Relaxed structures from a DFT study of the aqueous cleavage of the Ge-H bond of GeH2(SiH3)-H (a cluster model of SiGe) by HF2⁻; 3 further explicit waters

They can include metastable forms and fragments. Learned potentials proposed many of the starting structures.

The reactants' complex (2 F, 1 Ge, 13 H, 3 O and 1 Si atoms, charge -1, singlet), relaxed in B3LYP-D4 in a continuum of water:
20
pbc="F F F"
Si -1.117 0.593 -1.75
Ge 1.063 1.502 -2.102
H 2.116 0.378 -2.2
F -1.651 0.588 2.4
F -2.31 -1.56 1.987
O 1.834 -1.238 0.564
O 0.865 1.039 1.742
O -0.287 -3.049 0.899
H -1.108 -0.399 -0.649
H -1.588 -0.079 -2.991
H -2.076 1.676 -1.412
H 1.471 2.441 -0.947
H 1.106 2.315 -3.412
H -1.993 -0.51 2.187
H 1.963 -1.035 -0.375
H 1.493 -0.395 0.958
H 0.871 1.757 1.09
H -0.09 0.899 1.967
H -1.013 -2.508 1.28
H 0.452 -2.414 0.764

The products' complex (2 F, 1 Ge, 13 H, 3 O and 1 Si atoms, charge -1, singlet), relaxed in B3LYP-D4 in a continuum of water:
20
pbc="F F F"
Si -0.283 0.575 1.559
Ge -0.933 0.738 -0.731
H -3.623 1.368 1.975
F 0.437 2.245 -0.891
F -2.206 -0.783 -0.616
O 2.092 -1.696 -0.375
O -0.48 -2.881 -0.469
O 2.702 0.917 -1.08
H -0.722 1.804 2.273
H 1.194 0.485 1.678
H -0.886 -0.6 2.24
H -2.053 1.706 -1.142
H -0.196 0.02 -1.87
H -3.79 0.752 1.561
H 2.276 -0.76 -0.636
H 2.37 -1.747 0.552
H -1.153 -2.167 -0.524
H 0.382 -2.41 -0.458
H 1.878 1.47 -1.042
H 2.994 0.963 -2.003
